Relaxed structures: P4/nmm BiOI(001) on P4/nmm ThOS(001)

1 cell of BiOI(001) on 1 of ThOS(001), with [010] along [100]; the film is strained by −0.7% and −0.7% in the plane and +1.9% along its normal. The learned potential PET-MAD placed the film on the substrate, for up to three pairs of terminations. DFT then relaxed up to 6 Å on each side of the interface, with the rest of the substrate held and the rest of the film rigid, and the same atoms of each slab alone.

The interface (4 Bi, 4 I, 12 O, 8 S and 8 Th atoms), relaxed in r2SCAN+rVV10:
36
Lattice="3.9669 0 0 0 3.9669 0 0 0 57.6" pbc="T T F"
S 1.977 0.003 7.184
Th 3.966 1.981 8.314
O 0.002 0 9.644
O 1.986 1.984 9.645
Th 1.984 0.002 10.985
S 0 1.983 12.072
S 1.983 0 13.948
Th 0 1.983 15.035
O 0 0 16.386
O 1.983 1.983 16.386
Th 1.983 0 17.738
S 0 1.983 18.825
S 1.983 0 20.701
Th 0 1.983 21.788
O 0 0 23.139
O 1.983 1.983 23.139
Th 1.983 0 24.491
S 0 1.983 25.578
S 1.983 0 27.454
Th 0 1.983 28.541
O 0 0 29.882
O 1.984 1.983 29.882
Th 1.984 3.966 31.228
S 0 1.983 32.355
I 1.98 3.961 34.905
Bi 3.962 1.976 36.719
O 1.978 1.987 37.951
O 0.001 3.958 37.951
Bi 1.983 0.001 39.179
I 0 1.985 41.04
I 1.983 0.001 44.269
Bi 0 1.985 46.127
O 3.966 0 47.356
O 1.983 1.984 47.358
Bi 1.979 3.966 48.585
I 0.002 1.985 50.454

The strained slab of P4/nmm BiOI(001) alone (4 Bi, 4 I and 4 O atoms), relaxed in r2SCAN+rVV10:
12
Lattice="3.9669 0 0 0 3.9669 0 0 0 28.8" pbc="T T F"
I 1.983 3.965 6.598
Bi 3.962 1.978 8.469
O 1.982 1.979 9.696
O 3.965 3.965 9.696
Bi 1.982 3.964 10.927
I 3.966 1.981 12.788
I 1.982 3.964 16.016
Bi 3.966 1.981 17.875
O 1.982 1.98 19.106
O 3.966 3.963 19.104
Bi 1.978 3.962 20.333
I 0.002 1.981 22.202
